Relaxed structures from a DFT study of Ni substituting for Si at the coincidence interface of Si-terminated NiSi2(111) with Si-terminated 3C-SiC(111)

They can include metastable forms and reference structures, such as a clean host or a free molecule. Learned potentials proposed many of the starting structures, and made any amorphous part.

A periodic cell (32 Ni and 64 Si atoms), relaxed in r2SCAN:
96
Lattice="10.7722 0 0 0 10.7722 0 0 0 10.7722" pbc="T T T"
Ni 0 0 0
Ni 5.386 -0.001 0
Ni 2.693 2.694 0
Ni 8.079 2.693 0.001
Ni 0 5.386 0
Ni 5.386 5.386 0.001
Ni 2.692 8.079 0
Ni 8.079 8.08 0
Si 1.346 1.346 1.346
Si 4.04 1.348 1.346
Si 6.732 1.346 1.346
Si 9.426 1.347 1.347
Si 1.347 4.041 1.347
Si 4.039 4.039 1.347
Si 6.732 4.041 1.347
Si 9.425 4.039 1.346
Si 1.346 6.732 1.346
Si 4.039 6.734 1.347
Si 6.732 6.732 1.347
Si 9.425 6.733 1.347
Si 1.346 9.427 1.347
Si 4.039 9.425 1.346
Si 6.732 9.427 1.347
Si 9.425 9.425 1.346
Ni 2.693 0 2.692
Ni 8.078 0 2.693
Ni 0 2.693 2.693
Ni 5.385 2.693 2.694
Ni 2.692 5.387 2.693
Ni 8.078 5.386 2.693
Ni -0.001 8.079 2.693
Ni 5.385 8.079 2.693
Si 1.347 1.348 4.04
Si 4.039 1.346 4.04
Si 6.732 1.348 4.04
Si 9.425 1.346 4.039
Si 1.346 4.039 4.039
Si 4.039 4.041 4.04
Si 6.732 4.039 4.04
Si 9.426 4.041 4.04
Si 1.346 6.734 4.04
Si 4.039 6.732 4.04
Si 6.732 6.734 4.04
Si 9.425 6.732 4.04
Si 1.346 9.425 4.038
Si 4.039 9.427 4.04
Si 6.732 9.425 4.039
Si 9.425 9.427 4.039
Ni 0 0 5.385
Ni 5.385 0 5.387
Ni 2.693 2.694 5.387
Ni 8.079 2.694 5.386
Ni 0 5.386 5.386
Ni 5.386 5.387 5.387
Ni 2.692 8.08 5.386
Ni 8.078 8.08 5.386
Si 1.346 1.346 6.732
Si 4.039 1.348 6.733
Si 6.732 1.346 6.732
Si 9.426 1.348 6.732
Si 1.346 4.041 6.733
Si 4.039 4.039 6.733
Si 6.732 4.041 6.733
Si 9.425 4.039 6.732
Si 1.346 6.732 6.732
Si 4.039 6.734 6.733
Si 6.732 6.732 6.733
Si 9.425 6.734 6.733
Si 1.346 9.427 6.732
Si 4.039 9.425 6.732
Si 6.732 9.427 6.733
Si 9.425 9.425 6.732
Ni 2.692 0 8.079
Ni 8.079 0 8.079
Ni -0.001 2.693 8.079
Ni 5.386 2.693 8.08
Ni 2.692 5.386 8.079
Ni 8.079 5.387 8.079
Ni -0.001 8.079 8.078
Ni 5.385 8.079 8.079
Si 1.347 1.348 9.426
Si 4.039 1.345 9.425
Si 6.733 1.348 9.426
Si 9.425 1.346 9.425
Si 1.346 4.039 9.425
Si 4.04 4.041 9.426
Si 6.732 4.039 9.426
Si 9.426 4.041 9.426
Si 1.346 6.734 9.426
Si 4.039 6.731 9.426
Si 6.732 6.734 9.426
Si 9.426 6.732 9.425
Si 1.346 9.425 9.425
Si 4.039 9.427 9.426
Si 6.732 9.425 9.425
Si 9.426 9.427 9.426

A periodic cell (33 Ni and 63 Si atoms), relaxed in r2SCAN:
96
Lattice="10.7722 0 0 0 10.7722 0 0 0 10.7722" pbc="T T T"
Ni 10.766 0.011 0.011
Ni 2.707 2.691 0.012
Ni 0.019 5.405 0.002
Ni 5.396 5.38 0.011
Ni 2.682 8.068 0.003
Ni 8.077 8.093 0.01
Si 9.437 4.049 1.342
Si 4.036 9.424 1.343
Si 4.198 1.349 1.352
Si 9.275 1.35 1.353
Si 1.351 1.35 1.352
Ni 6.738 1.351 1.351
Si 6.737 3.885 1.351
Si 1.351 4.037 1.352
Si 4.038 4.049 1.361
Si 1.351 6.736 1.351
Si 4.049 6.736 1.352
Si 6.737 6.736 1.35
Si 9.424 6.736 1.351
Si 1.351 9.435 1.351
Si 9.436 9.423 1.359
Si 6.737 9.584 1.351
Ni 2.706 0.009 2.692
Ni 10.767 2.69 2.692
Ni 2.682 5.404 2.7
Ni 8.078 5.378 2.691
Ni 0.02 8.066 2.7
Ni 5.396 8.093 2.691
Ni 5.297 2.788 2.793
Ni 8.177 10.68 2.792
Si 6.738 1.349 3.891
Si 1.351 1.35 4.04
Si 1.345 4.039 4.041
Si 9.421 4.033 4.035
Si 1.352 6.735 4.047
Si 4.047 6.742 4.04
Si 6.737 6.735 4.038
Si 9.426 6.729 4.04
Si 1.356 9.432 4.041
Si 4.053 9.438 4.035
Si 9.437 1.341 4.051
Si 4.036 1.359 4.052
Si 6.728 4.049 4.051
Si 4.01 4.076 4.079
Si 6.744 9.422 4.051
Si 9.466 9.394 4.079
Ni 0.02 0 5.406
Ni 5.396 0.009 5.382
Ni 2.682 2.699 5.407
Ni 8.079 2.69 5.382
Ni 0.003 5.388 5.389
Ni 5.388 5.405 5.405
Ni 2.699 8.084 5.389
Ni 8.085 8.067 5.405
Si 1.351 1.349 6.737
Si 4.049 1.35 6.738
Si 9.426 1.349 6.738
Si 6.737 1.35 6.737
Si 1.351 4.046 6.737
Si 4.046 4.04 6.743
Si 6.737 4.037 6.737
Si 9.427 4.04 6.732
Si 1.351 6.736 6.737
Si 4.041 6.736 6.737
Si 6.736 6.736 6.737
Si 9.434 6.736 6.737
Si 1.351 9.426 6.737
Si 4.047 9.432 6.732
Si 6.737 9.434 6.738
Si 9.426 9.432 6.743
Ni 2.681 0.001 8.069
Ni 8.078 0.009 8.093
Ni 0.021 2.699 8.068
Ni 5.396 2.69 8.093
Ni 2.699 5.388 8.086
Ni 8.086 5.405 8.069
Ni 0.003 8.084 8.085
Ni 5.388 8.067 8.069
Si 4.036 1.342 9.424
Si 1.351 1.35 9.437
Si 9.438 1.359 9.423
Si 1.356 4.04 9.434
Si 4.054 4.033 9.44
Si 6.745 4.05 9.424
Si 9.465 4.076 9.396
Si 1.351 6.736 9.428
Si 4.046 6.73 9.435
Si 6.737 6.736 9.437
Si 9.427 6.742 9.434
Si 1.344 9.433 9.434
Si 4.009 9.395 9.396
Si 6.728 9.424 9.424
Si 9.421 9.438 9.44
Si 6.738 1.349 9.584
Ni 8.178 2.789 10.682
Ni 5.296 10.683 10.683

A periodic cell (52 C, 37 Ni and 123 Si atoms), relaxed in r2SCAN with the first 53 atoms held:
212
Lattice="11.424 0 0 -5.712 9.8935 0 0 0 22.908" pbc="T T T"
Ni 3.898 2.085 0.01
Ni 7.672 2.325 0.01
Ni 5.577 5.473 0.01
Ni 0.246 2.235 0.47
Ni -3.891 8.561 0.47
Ni 3.656 8.981 0.47
Ni -1.801 5.4 0.63
Ni 1.938 5.625 0.63
Ni -0.126 8.751 0.63
Si 2.005 0.93 0.915
Si 9.618 1.262 0.915
Si 5.524 7.69 0.915
Si 5.745 1.11 0.989
Si 3.809 4.361 0.989
Si 7.593 4.412 0.989
Si 0.129 4.414 1.189
Si -1.945 7.572 1.189
Si 1.827 7.79 1.189
Si -5.708 9.89 19.834
Si 3.042 0.821 20.099
Si 6.178 1.5 20.095
Si 9.194 2.215 20.099
Si 0.776 2.957 20.073
Si 3.931 3.791 20.095
Si 7.038 4.592 20.095
Si -1.379 5.365 20.126
Si 1.758 6.009 20.126
Si 4.911 6.846 20.099
Si -3.531 7.741 20.073
Si -0.368 8.403 20.126
Si 2.766 9.079 20.073
C 9.785 0.465 20.57
C 1.231 1.185 20.57
C 6.131 8.233 20.57
C 4.431 2.074 20.747
C 7.415 2.792 20.747
C -1.005 3.548 20.674
C 2.133 4.172 20.678
C 5.301 5.017 20.747
C -3.157 5.958 20.678
C 0.004 6.592 20.711
C 3.144 7.24 20.674
C -2.128 8.987 20.674
C 1.035 9.646 20.678
Si -5.708 9.89 22.236
Si 5.716 3.294 22.285
Si -1.512 3.404 22.504
Si 1.989 3.573 22.499
Si -3.604 6.383 22.499
Si 3.522 6.873 22.504
Si -1.999 9.499 22.504
Si 1.626 9.821 22.499
Si 0.004 6.592 22.613
Si 3.848 2.171 2.432
Si 7.656 2.217 2.43
Si 5.697 5.482 2.437
Si 0.054 2.195 2.698
Si -3.804 8.737 2.701
Si 3.808 8.81 2.706
Si -1.849 5.446 2.828
Si 1.927 5.525 2.827
Si -0.009 8.758 2.825
Ni 2.001 1.094 3.342
Ni 5.773 1.135 3.311
Ni 3.854 4.339 3.349
Ni 9.508 1.152 3.405
Ni 7.579 4.373 3.36
Ni 5.694 7.603 3.399
Ni -1.904 7.639 3.542
Ni 0.06 4.364 3.577
Ni 1.92 7.713 3.569
Si 5.723 3.269 4.141
Si -5.672 9.872 4.103
Si -1.855 9.878 4.131
Si 7.633 0.025 4.225
Si -1.889 3.302 4.221
Si 1.968 3.253 4.231
Si 3.815 6.559 4.217
Si 7.614 6.554 4.237
Si 0.022 6.578 4.325
Si 1.956 1.09 5.724
Si 5.739 1.086 5.665
Si 3.849 4.369 5.708
Si 7.638 4.356 5.711
Si 9.549 1.079 5.773
Si 5.772 7.653 5.785
Si 0.057 4.366 5.875
Si -1.895 7.666 5.855
Si 1.912 7.713 5.876
Ni -1.847 9.867 6.349
Ni 5.722 3.255 6.443
Ni -5.643 9.855 6.386
Ni -1.851 3.297 6.546
Ni 3.8 6.582 6.534
Ni 1.975 3.318 6.585
Ni -3.732 6.513 6.583
Ni 1.865 9.877 6.567
Ni 0.027 6.583 6.655
Si 7.637 2.2 7.186
Si 5.72 5.453 7.177
Si 3.846 2.044 7.261
Si 0.077 2.09 7.337
Si 3.886 8.839 7.319
Si -1.84 5.458 7.447
Si 1.94 5.5 7.448
Si -3.738 8.807 7.495
Si -0.108 8.82 7.512
Si 5.746 3.274 8.784
Ni -1.993 9.654 8.784
Si 7.595 0.024 8.91
Si -1.757 3.278 8.886
Si 2.018 3.336 8.932
Si 7.647 6.444 8.923
Si 3.803 6.675 8.871
Si 0.08 6.593 8.988
Ni 3.896 2.21 9.447
Ni 7.657 2.259 9.395
Ni 5.657 5.439 9.375
Ni 0.186 2.161 9.628
Ni 3.829 8.914 9.61
Ni -1.744 5.402 9.849
Ni 1.986 5.642 9.867
Ni 0.057 8.743 9.878
Ni -3.897 8.439 9.991
Si 2.309 0.839 10.221
Si 5.744 1.133 10.233
Si -1.865 7.694 10.24
Si 9.478 1.329 10.314
Si 3.893 4.317 10.283
Si 7.539 4.375 10.269
Si 0.226 4.282 10.429
Si 5.525 7.439 10.383
Si -5.654 9.877 10.362
Si 2.01 7.894 10.468
Si -1.367 5.336 12.413
Si 1.785 6.064 12.446
Si -0.44 8.4 12.425
Si 2.987 0.833 12.545
Si -3.496 7.706 12.485
Si 6.107 1.493 12.554
Si 9.202 2.178 12.578
Si 0.788 3.125 12.564
Si 3.95 3.847 12.589
Si 7.067 4.553 12.569
Si 4.91 6.889 12.62
Si 2.607 9.017 12.597
Si 11.403 0.01 12.67
C -0.002 6.593 13.046
C -0.977 3.548 13.148
C -3.079 5.889 13.115
C -2.188 8.952 13.128
C 9.621 0.425 13.22
C 1.252 1.347 13.197
C 4.357 2.059 13.16
C 7.452 2.748 13.155
C 2.178 4.323 13.17
C 5.312 5.086 13.175
C 3.119 7.286 13.196
C 6.201 8.153 13.245
C 0.867 9.618 13.168
Si -0.93 3.561 15.043
Si -3.069 5.864 15.037
Si -0.004 6.596 14.995
Si -2.184 8.912 15.028
Si 9.636 0.47 15.094
Si 1.291 1.312 15.076
Si 4.374 2.042 15.069
Si 7.458 2.771 15.068
Si 2.178 4.323 15.071
Si 5.291 5.079 15.083
Si 3.087 7.318 15.076
Si 6.183 8.128 15.101
Si 0.868 9.623 15.067
C -0.487 1.79 15.645
C -1.745 7.127 15.643
C -3.929 9.423 15.647
C 4.833 0.265 15.679
C 7.889 0.993 15.692
C 2.618 2.559 15.69
C 5.708 3.296 15.684
C 8.761 4.073 15.668
C 0.408 4.826 15.653
C 3.519 5.563 15.695
C 6.612 6.349 15.69
C 1.319 7.839 15.661
C 4.396 8.588 15.665
Si -0.48 1.783 17.523
Si 4.406 8.59 17.535
Si -3.929 9.42 17.523
Si 4.833 0.262 17.582
Si 7.901 0.987 17.584
Si 2.612 2.554 17.583
Si 5.711 3.296 17.589
Si 8.773 4.062 17.576
Si 0.408 4.822 17.572
Si 3.522 5.57 17.592
Si 6.619 6.352 17.583
Si -1.744 7.127 17.566
Si 1.326 7.837 17.576
C 0 0.002 18.005
C 3.081 0.8 18.187
C 6.147 1.516 18.201
C 9.189 2.272 18.182
C 0.822 3.039 18.166
C 3.952 3.807 18.203
C 7.034 4.566 18.201
C -1.345 5.347 18.203
C 1.752 6.056 18.208
C 4.864 6.824 18.188
C -3.492 7.662 18.165
C -0.413 8.382 18.206
C 2.666 9.087 18.17

A periodic cell (52 C, 37 Ni and 123 Si atoms), relaxed in r2SCAN with the first 53 atoms held:
212
Lattice="11.424 0 0 -5.712 9.8935 0 0 0 22.908" pbc="T T T"
Ni 3.898 2.085 0.01
Ni 7.672 2.325 0.01
Ni 5.577 5.473 0.01
Ni 0.246 2.235 0.47
Ni -3.891 8.561 0.47
Ni 3.656 8.981 0.47
Ni -1.801 5.4 0.63
Ni 1.938 5.625 0.63
Ni -0.126 8.751 0.63
Si 2.005 0.93 0.915
Si 9.618 1.262 0.915
Si 5.524 7.69 0.915
Si 5.745 1.11 0.989
Si 3.809 4.361 0.989
Si 7.593 4.412 0.989
Si 0.129 4.414 1.189
Si -1.945 7.572 1.189
Si 1.827 7.79 1.189
Si -5.708 9.89 19.834
Si 3.042 0.821 20.099
Si 6.178 1.5 20.095
Si 9.194 2.215 20.099
Si 0.776 2.957 20.073
Si 3.931 3.791 20.095
Si 7.038 4.592 20.095
Si -1.379 5.365 20.126
Si 1.758 6.009 20.126
Si 4.911 6.846 20.099
Si -3.531 7.741 20.073
Si -0.368 8.403 20.126
Si 2.766 9.079 20.073
C 9.785 0.465 20.57
C 1.231 1.185 20.57
C 6.131 8.233 20.57
C 4.431 2.074 20.747
C 7.415 2.792 20.747
C -1.005 3.548 20.674
C 2.133 4.172 20.678
C 5.301 5.017 20.747
C -3.157 5.958 20.678
C 0.004 6.592 20.711
C 3.144 7.24 20.674
C -2.128 8.987 20.674
C 1.035 9.646 20.678
Si -5.708 9.89 22.236
Si 5.716 3.294 22.285
Si -1.512 3.404 22.504
Si 1.989 3.573 22.499
Si -3.604 6.383 22.499
Si 3.522 6.873 22.504
Si -1.999 9.499 22.504
Si 1.626 9.821 22.499
Si 0.004 6.592 22.613
Si 3.841 2.17 2.43
Si 7.637 2.221 2.436
Si 5.697 5.492 2.426
Si 0.052 2.197 2.698
Si -3.815 8.731 2.696
Si 3.791 8.828 2.705
Si -1.869 5.474 2.827
Si 1.918 5.537 2.824
Si -0.024 8.772 2.831
Ni 2.006 1.068 3.336
Ni 5.744 1.14 3.348
Ni 3.859 4.354 3.313
Ni 9.487 1.171 3.393
Ni 7.572 4.385 3.358
Ni 5.675 7.613 3.402
Ni 0.037 4.388 3.539
Ni -1.918 7.666 3.584
Ni 1.907 7.724 3.575
Si 1.961 3.262 4.132
Si 5.712 3.291 4.137
Si -5.695 9.892 4.088
Si 7.619 0.037 4.227
Si -1.891 3.32 4.22
Si 3.798 6.563 4.223
Si 7.591 6.562 4.235
Si -1.872 9.884 4.225
Si 0.013 6.584 4.333
Si 1.943 1.081 5.718
Si 5.694 1.114 5.713
Si 3.832 4.401 5.669
Si 7.629 4.377 5.709
Si 9.529 1.125 5.767
Si 0.051 4.384 5.843
Si 5.717 7.67 5.772
Si -1.9 7.673 5.886
Si 1.915 7.695 5.883
Ni 0.019 0.01 6.36
Ni 1.96 3.298 6.361
Ni 5.71 3.297 6.439
Ni -1.851 3.334 6.544
Ni -3.763 6.532 6.581
Ni 3.777 6.574 6.557
Ni -1.88 9.866 6.567
Ni 1.846 9.889 6.553
Ni 0.032 6.573 6.67
Si 7.633 2.226 7.172
Si 5.695 5.47 7.195
Si 3.759 2.244 7.251
Si -3.883 8.802 7.348
Si 3.861 8.852 7.308
Si 0.167 2.194 7.391
Si 1.923 5.376 7.549
Si -1.854 5.473 7.465
Si -0.012 8.768 7.457
Si 5.721 3.305 8.789
Ni 2 3.435 8.836
Si 7.553 0.053 8.895
Si -1.782 3.28 8.879
Si 7.644 6.479 8.927
Si 3.761 6.699 8.889
Si -1.954 9.777 8.912
Si 0.04 6.604 9.015
Ni 3.973 2.082 9.428
Ni 7.633 2.282 9.369
Ni 5.644 5.464 9.406
Ni 3.772 8.954 9.597
Ni 0.066 2.118 9.663
Ni -3.866 8.649 9.657
Ni -1.736 5.371 9.874
Ni -0.12 8.757 9.863
Ni 1.962 5.773 9.985
Si 2.136 1.153 10.226
Si 3.758 4.255 10.195
Si 5.82 1.177 10.287
Si 9.435 1.352 10.323
Si 0.338 4.237 10.332
Si 7.542 4.379 10.277
Si 5.529 7.504 10.314
Si -2.034 7.572 10.442
Si -5.689 9.87 10.355
Si 1.935 7.974 10.469
Si -1.358 5.315 12.407
Si 1.793 6.044 12.424
Si -0.432 8.403 12.441
Si 2.986 0.838 12.543
Si 3.95 3.845 12.54
Si 6.113 1.489 12.595
Si 9.212 2.171 12.582
Si 0.787 3.113 12.552
Si 7.073 4.544 12.58
Si 4.931 6.883 12.579
Si -3.404 7.647 12.57
Si 2.603 9.011 12.598
Si 5.712 9.883 12.664
C 0.002 6.589 13.044
C -0.965 3.537 13.149
C 9.634 0.408 13.214
C 1.254 1.332 13.203
C 4.358 2.058 13.157
C 7.461 2.741 13.168
C 2.181 4.307 13.164
C 5.314 5.081 13.151
C -3.057 5.844 13.163
C 3.132 7.279 13.172
C 6.245 8.127 13.213
C -2.169 8.969 13.153
C 0.872 9.616 13.188
Si -0.921 3.553 15.044
Si 0 6.59 14.992
Si -2.174 8.917 15.048
Si 9.646 0.46 15.089
Si 1.296 1.303 15.079
Si 4.375 2.04 15.069
Si 7.467 2.765 15.078
Si 2.183 4.313 15.061
Si 5.292 5.073 15.069
Si -3.057 5.841 15.064
Si 3.096 7.31 15.057
Si 6.199 8.112 15.088
Si 0.874 9.617 15.08
C -0.481 1.782 15.645
C -3.925 9.415 15.649
C 4.841 0.266 15.689
C 7.899 0.986 15.695
C 2.621 2.552 15.691
C 5.712 3.293 15.68
C 8.773 4.058 15.684
C 0.413 4.82 15.651
C 3.523 5.556 15.686
C 6.618 6.337 15.689
C -1.738 7.123 15.651
C 1.327 7.832 15.658
C 4.409 8.577 15.653
Si -0.477 1.778 17.524
Si 4.412 8.583 17.528
Si -3.928 9.415 17.526
Si 4.837 0.261 17.588
Si 7.907 0.982 17.586
Si 2.615 2.55 17.583
Si 5.713 3.294 17.587
Si 8.78 4.054 17.585
Si 0.412 4.819 17.569
Si 3.525 5.566 17.586
Si 6.62 6.347 17.582
Si -1.738 7.124 17.57
Si 1.332 7.831 17.574
C -5.71 9.89 18.005
C 3.083 0.796 18.188
C 6.151 1.514 18.202
C 9.193 2.266 18.186
C 0.824 3.035 18.166
C 3.954 3.804 18.202
C 7.037 4.562 18.201
C -1.341 5.344 18.205
C 1.756 6.052 18.207
C 4.866 6.82 18.187
C -3.49 7.658 18.166
C -0.409 8.38 18.207
C 2.671 9.082 18.168

A periodic cell (52 C, 37 Ni and 123 Si atoms), relaxed in r2SCAN with the first 53 atoms held:
212
Lattice="11.424 0 0 -5.712 9.8935 0 0 0 22.908" pbc="T T T"
Ni 3.898 2.085 0.01
Ni 7.672 2.325 0.01
Ni 5.577 5.473 0.01
Ni 0.246 2.235 0.47
Ni -3.891 8.561 0.47
Ni 3.656 8.981 0.47
Ni -1.801 5.4 0.63
Ni 1.938 5.625 0.63
Ni -0.126 8.751 0.63
Si 2.005 0.93 0.915
Si 9.618 1.262 0.915
Si 5.524 7.69 0.915
Si 5.745 1.11 0.989
Si 3.809 4.361 0.989
Si 7.593 4.412 0.989
Si 0.129 4.414 1.189
Si -1.945 7.572 1.189
Si 1.827 7.79 1.189
Si -5.708 9.89 19.834
Si 3.042 0.821 20.099
Si 6.178 1.5 20.095
Si 9.194 2.215 20.099
Si 0.776 2.957 20.073
Si 3.931 3.791 20.095
Si 7.038 4.592 20.095
Si -1.379 5.365 20.126
Si 1.758 6.009 20.126
Si 4.911 6.846 20.099
Si -3.531 7.741 20.073
Si -0.368 8.403 20.126
Si 2.766 9.079 20.073
C 9.785 0.465 20.57
C 1.231 1.185 20.57
C 6.131 8.233 20.57
C 4.431 2.074 20.747
C 7.415 2.792 20.747
C -1.005 3.548 20.674
C 2.133 4.172 20.678
C 5.301 5.017 20.747
C -3.157 5.958 20.678
C 0.004 6.592 20.711
C 3.144 7.24 20.674
C -2.128 8.987 20.674
C 1.035 9.646 20.678
Si -5.708 9.89 22.236
Si 5.716 3.294 22.285
Si -1.512 3.404 22.504
Si 1.989 3.573 22.499
Si -3.604 6.383 22.499
Si 3.522 6.873 22.504
Si -1.999 9.499 22.504
Si 1.626 9.821 22.499
Si 0.004 6.592 22.613
Si 3.829 2.174 2.442
Si 7.631 2.221 2.441
Si 5.689 5.49 2.44
Si 0.047 2.186 2.7
Si -3.834 8.758 2.7
Si 3.799 8.834 2.701
Si -1.868 5.467 2.824
Si 1.915 5.535 2.824
Si -0.035 8.777 2.824
Ni 1.994 1.095 3.409
Ni 5.734 1.136 3.353
Ni 9.48 1.17 3.409
Ni 3.837 4.355 3.352
Ni 7.575 4.388 3.352
Ni 5.672 7.614 3.409
Ni 0.041 4.362 3.529
Ni -1.946 7.674 3.529
Ni 1.916 7.738 3.53
Si 5.716 3.292 4.112
Si -5.709 9.887 4.119
Si 7.613 0.03 4.238
Si -1.893 3.32 4.236
Si 1.942 3.281 4.239
Si 0.004 6.591 4.229
Si 3.785 6.582 4.236
Si 7.592 6.567 4.239
Si -1.88 9.869 4.236
Si 5.697 1.079 5.714
Si 3.806 4.419 5.713
Si 7.645 4.385 5.714
Si 1.931 1.105 5.783
Si 9.506 1.112 5.783
Si 0.036 4.38 5.835
Si -1.928 7.67 5.835
Si 1.903 7.727 5.836
Si 5.712 7.667 5.783
Ni 5.716 3.294 6.389
Ni 0.004 6.591 6.433
Ni -5.708 9.889 6.401
Ni -1.856 3.336 6.572
Ni 1.938 3.361 6.584
Ni -3.761 6.532 6.584
Ni 3.754 6.609 6.572
Ni -1.886 9.83 6.571
Ni 1.835 9.882 6.584
Si 3.843 2.182 7.167
Si 7.613 2.227 7.168
Si 5.69 5.468 7.167
Si 0.056 2.133 7.394
Si -3.882 8.771 7.394
Si 3.836 8.864 7.395
Si -1.753 5.553 7.551
Si 1.778 5.586 7.552
Si -0.016 8.629 7.55
Si 5.715 3.293 8.747
Si 7.497 0.045 8.927
Si -1.799 3.293 8.902
Si 2.012 3.375 8.926
Si 7.639 6.459 8.927
Ni 0.002 6.588 8.853
Si 3.761 6.677 8.902
Si -1.95 9.801 8.902
Ni 3.885 2.151 9.368
Ni 7.62 2.28 9.37
Ni 5.642 5.449 9.368
Ni 0.184 2.249 9.745
Ni -3.845 8.604 9.746
Ni 3.671 8.917 9.748
Ni -1.896 5.334 9.944
Ni 2.041 5.574 9.944
Ni -0.135 8.864 9.945
Si 2.187 1.044 10.341
Si 5.767 1.225 10.301
Si 9.426 1.36 10.341
Si 3.898 4.282 10.3
Si 7.48 4.373 10.3
Si 0.134 4.47 10.297
Si -1.898 7.537 10.297
Si 5.534 7.473 10.341
Si 1.772 7.763 10.296
Si -5.708 9.888 10.329
Si -1.36 5.316 12.412
Si 1.791 6.048 12.412
Si -0.418 8.412 12.412
Si 0.791 3.077 12.526
Si -3.434 7.668 12.525
Si 2.655 9.032 12.525
Si 3 0.817 12.592
Si 6.124 1.5 12.596
Si 9.219 2.18 12.593
Si 3.958 3.838 12.596
Si 7.066 4.545 12.596
Si 4.929 6.885 12.592
Si -5.708 9.89 12.665
C 0.004 6.592 13.035
C -0.951 3.538 13.145
C 2.173 4.3 13.148
C -3.066 5.86 13.148
C 3.126 7.293 13.144
C -2.164 8.946 13.144
C 0.905 9.617 13.149
C 9.65 0.424 13.224
C 1.263 1.323 13.224
C 4.367 2.051 13.179
C 7.467 2.747 13.179
C 5.314 5.084 13.179
C 6.235 8.136 13.224
Si -0.911 3.553 15.042
Si 0.004 6.592 14.982
Si 3.093 7.319 15.041
Si -2.17 8.904 15.041
Si 9.651 0.464 15.092
Si 1.297 1.301 15.092
Si 4.382 2.037 15.083
Si 7.472 2.768 15.083
Si 2.178 4.311 15.056
Si 5.294 5.078 15.083
Si -3.058 5.85 15.056
Si 6.199 8.117 15.092
Si 0.892 9.615 15.056
C 0.416 4.823 15.65
C -1.735 7.12 15.65
C 1.33 7.834 15.65
C 4.851 0.259 15.677
C 7.904 0.987 15.694
C -0.478 1.785 15.653
C 2.624 2.553 15.694
C 5.716 3.294 15.689
C 8.777 4.063 15.678
C 3.52 5.562 15.678
C 6.62 6.342 15.694
C 4.408 8.579 15.653
C -3.918 9.413 15.653
Si -0.476 1.779 17.527
Si 4.411 8.583 17.527
Si -3.924 9.414 17.527
Si 4.842 0.258 17.582
Si 7.909 0.982 17.584
Si 2.616 2.552 17.585
Si 5.716 3.294 17.591
Si 8.783 4.056 17.582
Si 0.414 4.82 17.569
Si 3.523 5.569 17.582
Si 6.622 6.35 17.584
Si -1.736 7.123 17.569
Si 1.333 7.833 17.569
C -5.708 9.89 18.006
C 3.087 0.796 18.186
C 6.152 1.513 18.202
C 9.194 2.267 18.186
C 0.826 3.037 18.168
C 3.955 3.807 18.202
C 7.04 4.563 18.202
C -1.339 5.344 18.206
C 1.756 6.054 18.206
C 4.867 6.82 18.186
C -3.487 7.658 18.168
C -0.406 8.379 18.206
C 2.672 9.082 18.168
